Cubic La2NiGa6 from first principles

The starting structure is a guess, made by putting other elements into a known structure and scaling its cell.

Method
The geometry is from r2SCAN (our DFT code, 500 eV cutoff) under symmetry constraints. Values from PBEsol (our DFT code) and the machine-learned potential SevenNet-0 follow a separate relaxation.

Computing times, on virtual CPUs of a shared AMD EPYC server
Method | k-points | One run
r2SCAN (our DFT code) | 7×7×7 | 39 s on 1 CPU
r2SCAN (VASP) | 7×7×7 | not given
PBEsol (our DFT code) | 7×7×7 | 23 s on 1 CPU
r2SCAN+rVV10 (our DFT code) | 7×7×7 | 33 s on 1 CPU
HSE06 (our DFT code) | 7×7×7 | 57 s on 8 CPUs
SevenNet-0 | n/a | under 1 s on 1 CPU
PBEsol+DMFT (w2dynamics) | 6×6×6 | not given
One run is the wall time to compute the 9-atom cell from scratch, at fixed geometry with those k-points, plus any analysis of its bands, orbitals and charges, which differs between methods. DMFT's k-points and times are for primitive cells, which can have fewer atoms, and one run covers its bands and all the iterations of its loop.

The properties listed below are for a state with no moment on Ni. The density of states is a broadened average over interpolated bands, and can be 20% or more from the value at the Fermi level itself.

Structure
The crystal is cubic, Fm-3m (No. 225), with a = 8.913 Å. Its sites are Ni 4a (0, 0, 0); Ga 24e (0, 0, 0.281); La 8c (1/4, 1/4, 1/4).

Properties
Property | r2SCAN | PBEsol | SevenNet-0
Formation energy (eV/atom) | −0.614 | −0.613 | −0.606
Volume per atom (Å³) | 19.67 | 19.08 | 19.93
Bulk modulus (GPa) | n/a | 86 | 83
Density of states at E_F (states/eV per atom) | 0.30 | 0.32 | n/a
Shear modulus (GPa) | n/a | 43 | 24
Debye temperature from elasticity (K) | n/a | 303 | 228
Highest phonon at Γ (cm⁻¹) | n/a | 200 | 218

It has no band gap in r2SCAN. It has none in HSE06 either. Dynamical mean-field theory (PBEsol+DMFT in w2dynamics; U = 8.5 eV and J = 0.93 eV on Ni d; no 4f states) describes the paramagnet at 600 K. Such results depend on U and J. The paramagnet is a Fermi liquid. It has a mass enhancement of 1.1 and no large unscreened d moment.

Stability
At 0 K, PBEsol finds no imaginary vibration at the zone centre.